Relaxed surfaces of Ti6Ga2O (Fm-3m)

Miller indices refer to the conventional cell with roughly a = 8.1 Å. A slab's termination, or an adsorbate's site, needn't be the most stable one. Unless it was free, the lattice is the bulk crystal's, which may come from another functional.

A (100) slab (6 Ga, 3 O and 18 Ti atoms), relaxed in r2SCAN with the first 9 atoms held:
27
Lattice="5.721 0 0 0 5.721 0 0 0 24.8922" pbc="T T F"
Ti 1.375 1.375 11.395
Ti 4.346 1.375 11.395
O 2.861 2.861 11.395
Ti 1.375 4.346 11.395
Ti 4.346 4.346 11.395
Ti 0 0 13.339
Ga 2.861 0 13.418
Ga 0 2.861 13.418
Ti 2.861 2.861 13.497
O 0 0 7.067
Ti 1.442 1.442 7.45
Ti 4.279 1.442 7.45
Ti 1.442 4.279 7.45
Ti 4.279 4.279 7.45
Ga 2.861 0 9.336
Ga 0 2.861 9.336
Ti 2.861 2.861 9.324
Ti 0 0 9.356
O 0 0 15.437
Ti 1.486 1.486 15.463
Ti 4.235 1.486 15.463
Ti 1.486 4.235 15.463
Ti 4.235 4.235 15.463
Ga 2.861 0 17.367
Ga 0 2.861 17.367
Ti 2.861 2.861 17.439
Ti 0 0 17.486

A (111) slab (12 Ga, 6 O and 36 Ti atoms), relaxed in r2SCAN:
54
Lattice="5.721 0 0 0 9.9091 0 0 0 28.7136" pbc="T T F"
O 0 9.89 7.591
Ti 1.451 0.846 8.504
Ti 4.27 0.846 8.504
Ti 0 8.194 8.511
Ga 0 3.329 8.555
Ti 2.861 3.33 8.623
Ti 1.435 5.759 8.611
Ti 4.286 5.759 8.611
Ga 2.861 8.223 8.585
Ti 2.861 0.062 10.801
Ti 1.483 2.443 10.803
Ti 4.238 2.443 10.803
Ti 0 5.014 10.814
Ti 1.374 7.398 10.814
Ti 4.347 7.398 10.814
Ga 0 9.903 10.83
Ga 2.861 4.957 10.861
O 0 3.297 12.019
O 2.861 8.258 12.012
Ti 0 1.584 13.232
Ga 2.861 1.647 13.19
Ti 1.483 4.157 13.236
Ti 4.238 4.157 13.236
Ti 2.861 6.549 13.237
Ga 0 6.607 13.193
Ti 1.378 9.116 13.23
Ti 4.343 9.116 13.23
Ti 1.378 0.793 15.484
Ti 4.343 0.793 15.484
Ga 0 3.302 15.521
Ti 2.861 3.36 15.476
Ti 1.483 5.753 15.478
Ti 4.238 5.753 15.478
Ti 0 8.325 15.481
Ga 2.861 8.262 15.523
O 2.861 1.651 16.701
O 0 6.612 16.694
Ga 0 0.006 17.883
Ti 1.374 2.511 17.899
Ti 4.347 2.511 17.899
Ti 0 4.895 17.899
Ga 2.861 4.952 17.852
Ti 1.483 7.466 17.91
Ti 4.238 7.466 17.91
Ti 2.861 9.847 17.913
Ga 2.861 1.686 20.129
Ti 1.435 4.15 20.103
Ti 4.286 4.15 20.103
Ti 2.861 6.579 20.09
Ti 0 1.715 20.203
Ga 0 6.58 20.159
Ti 1.451 9.064 20.21
Ti 4.27 9.064 20.21
O 0 0.02 21.122

A (110) slab (8 Ga, 4 O and 24 Ti atoms), relaxed in r2SCAN:
36
Lattice="5.721 0 0 0 8.0907 0 0 0 26.0306" pbc="T T F"
Ti 1.425 0 7.53
Ti 4.296 0 7.53
Ti 2.861 2.081 8.723
Ti 2.861 6.01 8.723
Ga 0 1.981 8.762
O 2.861 4.045 8.75
Ga 0 6.11 8.762
Ti 1.499 0 10.135
Ti 4.222 0 10.135
Ti 1.369 4.045 10.177
Ti 4.352 4.045 10.177
O 0 0 11.585
Ga 2.861 2.044 11.562
Ti 0 2.104 11.625
Ti 0 5.987 11.625
Ga 2.861 6.047 11.562
Ti 1.38 4.045 12.969
Ti 4.341 4.045 12.969
Ti 1.481 0 13.061
Ti 4.24 0 13.061
Ti 2.861 1.942 14.406
O 2.861 4.045 14.446
Ti 2.861 6.149 14.406
Ga 0 2.001 14.469
Ga 0 6.09 14.469
Ti 1.492 0 15.854
Ti 4.229 0 15.854
Ti 1.362 4.045 15.896
Ti 4.359 4.045 15.896
O 0 0 17.28
Ti 0 1.965 17.308
Ga 2.861 2.065 17.269
Ga 2.861 6.026 17.269
Ti 0 6.126 17.308
Ti 1.435 4.045 18.501
Ti 4.286 4.045 18.501

A (311) slab (10 Ga, 5 O and 30 Ti atoms), relaxed in r2SCAN:
45
Lattice="5.721 0 0 -2.8605 9.4872 0 0 0 25.7251" pbc="T T F"
Ga 0 8.473 7.512
Ti 2.861 8.707 7.489
Ti 1.484 3.719 7.667
Ti 4.237 3.719 7.667
O 0 5.113 7.853
Ti 2.861 1.501 8.454
Ga 0 1.708 8.627
Ti -1.462 6.407 8.604
Ti 1.462 6.407 8.604
Ti -1.501 8.973 9.793
Ti 1.501 8.973 9.793
Ti 0 4.318 9.925
Ga 2.861 4.283 9.867
O 2.861 0.862 10.379
Ga 0 6.878 11.005
Ti 2.861 6.909 10.957
Ti 1.38 2.191 11.066
Ti 4.341 2.191 11.066
Ga 0 0.009 12.255
Ti -1.382 4.69 12.259
Ti 1.382 4.69 12.259
Ti 0 9.457 12.294
O 2.861 6.037 12.863
Ti 0 2.618 13.431
Ga 2.861 2.578 13.47
Ti -1.382 7.385 13.466
Ti 1.382 7.385 13.466
Ti 1.48 0.397 14.659
Ti 4.241 0.397 14.659
Ga 0 5.197 14.72
Ti 2.861 5.165 14.768
O 0 1.726 15.346
Ti 0 7.756 15.8
Ti 1.501 3.102 15.932
Ti 4.22 3.102 15.932
Ga 2.861 7.792 15.858
Ga 2.861 0.879 17.098
Ti -1.462 5.667 17.121
Ti 1.462 5.667 17.121
Ti 0 1.086 17.271
O 0 6.962 17.872
Ti -1.484 8.356 18.058
Ti 1.484 8.356 18.058
Ti 2.861 3.368 18.236
Ga 0 3.602 18.213
